Relaxed structures from a DFT study of a vacancy of Hf next to a vacancy of O in HfO2 (Pca21); on the O site with 3 Hf at a mean 2.10 Å

They can include metastable forms, forms that only their symmetry keeps from distorting, and reference structures, such as a clean host or a free molecule. Many lattices were held, and may come from another functional. Learned potentials proposed many of the starting structures, and made any amorphous part.

A supercell with the defect (47 Hf and 95 O atoms, charge -3, net moment 1 μB), relaxed in HSE06:
142
Lattice="-5.2461 -10.0602 5.0588 -5.2461 5.0301 -10.1176 5.2461 -5.0301 -10.1176" pbc="T T T"
Hf -0.195 -1.16 -17.691
O -1.415 -4.853 -16.448
O -1.345 0.247 -16.432
O -0.71 -2.155 -15.895
O -3.291 -2.934 -15.817
Hf -2.453 -6.205 -15.178
Hf 0.149 -3.828 -15.174
Hf -2.499 -1.123 -15.177
O -3.831 -5.249 -13.903
O -1.211 -4.861 -13.93
O -1.196 0.171 -13.925
O -3.774 -0.305 -13.81
O -4.53 -7.904 -13.356
O -1.909 -7.217 -13.378
O 0.714 -2.85 -13.373
O -4.552 -2.883 -13.334
O -1.88 -2.212 -13.34
Hf -0.175 -6.213 -12.656
Hf 2.451 -3.852 -12.652
Hf -2.861 1.143 -12.653
Hf -2.795 -8.896 -12.638
Hf -5.431 -6.224 -12.63
Hf -2.814 -3.847 -12.643
Hf -0.189 -1.169 -12.641
O -4.003 -10.264 -11.379
O -1.386 -9.871 -11.381
O -4.04 -5.212 -11.38
O 1.214 -5.216 -11.417
O -1.407 -4.853 -11.41
O 3.823 -4.828 -11.377
O -1.403 0.187 -11.387
O -4.027 -0.22 -11.33
O -0.696 -7.206 -10.861
O 1.915 -2.851 -10.865
O -3.316 -7.893 -10.846
O -5.909 -7.179 -10.803
O -3.309 -2.878 -10.804
O -5.955 -2.168 -10.833
O -0.711 -2.158 -10.824
O -3.248 2.101 -10.65
Hf -2.435 -11.228 -10.111
Hf -5.067 -8.893 -10.112
Hf 0.207 -8.864 -10.1
Hf -2.44 -6.201 -10.11
Hf 2.781 -6.187 -10.089
Hf 0.173 -3.862 -10.136
Hf -5.083 -3.845 -10.116
Hf -2.454 -1.161 -10.114
Hf -5.056 1.198 -10.124
O -3.815 -10.236 -8.854
O -1.19 -9.887 -8.862
O -3.844 -5.237 -8.857
O 1.368 -5.184 -8.905
O 4.032 -4.86 -8.854
O -1.224 -4.822 -8.897
O -6.45 0.193 -8.853
O -1.211 0.209 -8.863
O -6.465 -4.821 -8.84
O -3.837 -0.196 -8.825
O -1.9 -7.234 -8.362
O 0.69 -2.834 -8.359
O -1.913 -12.222 -8.304
O -4.544 -7.892 -8.29
O 0.705 -7.888 -8.286
O -7.174 -7.215 -8.314
O 3.31 -7.193 -8.275
O -4.551 -2.856 -8.306
O -7.175 -2.166 -8.293
O -1.911 -2.153 -8.27
O -4.558 2.161 -8.249
Hf -0.169 -11.232 -7.584
Hf -2.786 -8.869 -7.576
Hf 2.436 -8.87 -7.559
Hf -5.439 -6.201 -7.592
Hf -8.053 -3.873 -7.586
Hf -2.784 -3.876 -7.587
Hf -5.423 -1.168 -7.593
Hf -0.167 -1.154 -7.631
Hf -2.81 1.177 -7.582
Hf -0.16 -6.143 -7.519
Hf 2.366 -3.851 -7.495
O -1.541 -5.001 -6.452
O 1.405 -5.419 -6.438
O 1.208 -10.266 -6.319
O -4.034 -10.247 -6.325
O -1.41 -9.89 -6.326
O -9.279 -5.226 -6.306
O -4.097 -5.176 -6.336
O -6.681 -4.847 -6.321
O -4.059 -0.174 -6.313
O -1.437 0.123 -6.333
O 1.941 -2.745 -5.902
O -0.697 -12.245 -5.788
O -3.328 -7.88 -5.789
O -5.942 -7.184 -5.763
O -0.689 -7.234 -5.769
O -8.572 -2.868 -5.773
O -3.263 -2.86 -5.767
O -5.94 -2.173 -5.781
O -3.311 2.156 -5.751
Hf -5.058 -8.875 -5.073
Hf -5.085 -3.864 -5.058
Hf 0.159 -13.934 -5.043
Hf -2.435 -11.254 -5.043
Hf 0.181 -8.885 -5.025
Hf -7.698 -6.214 -5.034
Hf -2.417 -6.163 -5.042
Hf -2.505 -1.15 -5.026
O -3.817 -10.234 -3.804
O -1.202 -9.901 -3.792
O -9.087 -5.224 -3.784
O -3.901 -5.241 -3.81
O -6.471 -4.836 -3.794
O -3.858 -0.174 -3.8
O -1.249 0.217 -3.808
O -1.362 -4.898 -3.745
O -1.886 -12.262 -3.282
O -1.891 -7.262 -3.261
O -4.52 -2.854 -3.274
O -1.929 -2.142 -3.253
O -4.548 -7.894 -3.24
O -7.166 -7.175 -3.194
O 0.703 -2.886 -2.799
Hf -0.164 -6.114 -2.602
Hf -2.756 -3.892 -2.578
Hf -2.79 -8.88 -2.515
Hf -5.411 -6.199 -2.523
Hf -0.192 -1.208 -2.497
O -4.083 -10.22 -1.271
O -1.429 -9.888 -1.266
O -4.004 -5.218 -1.271
O -1.379 -4.812 -1.249
O -3.327 -7.887 -0.7
O -5.945 -7.215 -0.712
O -3.312 -2.856 -0.707
O -0.705 -2.114 -0.612
Hf -2.478 -11.277 0
Hf -5.081 -8.903 0.014
Hf -2.421 -6.195 -0.001
O -3.862 -10.274 1.269
O -3.825 -5.218 1.268
O -4.543 -7.901 1.817
